Relaxed structures from a DFT study of a free-standing (001) film of 8 cation layers cut from monoclinic (P21/c) HfO2; in-plane lattice relaxed, with areas as cut, bare

They can include metastable forms, forms that only their symmetry keeps from distorting, and reference structures, such as a clean host or a free molecule. Many lattices were held, and may come from another functional. Learned potentials proposed many of the starting structures, and made any amorphous part.

A film (16 Hf and 32 O atoms), relaxed in r2SCAN+rVV10 with the lattice free:
48
Lattice="5.0782 -0.1041 0 -0.1061 5.1023 0 0 0 34.6" pbc="T T F"
O 3.967 1.368 7.009
O 1.174 4.03 7.268
Hf 2.749 0.148 7.955
Hf 0.012 2.699 8.169
O 1.489 1.45 8.713
O 3.525 3.734 9.065
O 3.887 1.14 9.615
O 0.796 3.545 10.033
Hf 2.414 2.323 10.487
Hf 4.621 4.804 10.865
O 1.213 0.995 11.349
O 3.054 3.777 11.831
O 3.59 1.258 12.182
O 0.348 4.126 12.698
Hf 2.067 0.189 13.141
Hf 4.24 2.675 13.563
O 0.797 1.573 13.941
O 2.67 3.798 14.496
O 3.146 1.189 14.818
O -0.065 3.515 15.395
Hf 1.587 2.315 15.759
Hf 3.746 4.812 16.181
O 0.4 0.952 16.595
O 2.198 3.753 17.168
O 2.763 1.243 17.432
O 4.562 4.044 18.004
Hf 1.215 0.184 18.418
Hf 3.374 2.681 18.841
O 5.026 1.48 19.206
O 1.816 3.808 19.782
O 2.291 1.198 20.104
O 4.165 3.423 20.658
Hf 0.722 2.322 21.038
Hf 2.894 4.807 21.459
O 4.613 0.871 21.903
O 1.371 3.739 22.418
O 1.907 1.219 22.769
O 3.749 4.001 23.25
Hf 0.34 0.192 23.735
Hf 2.548 2.673 24.112
O 4.165 1.451 24.567
O 1.075 3.856 24.985
O 1.437 1.262 25.534
O 3.472 3.546 25.887
Hf 4.95 2.297 26.431
Hf 2.213 4.848 26.645
O 3.788 0.966 27.332
O 0.995 3.628 27.591
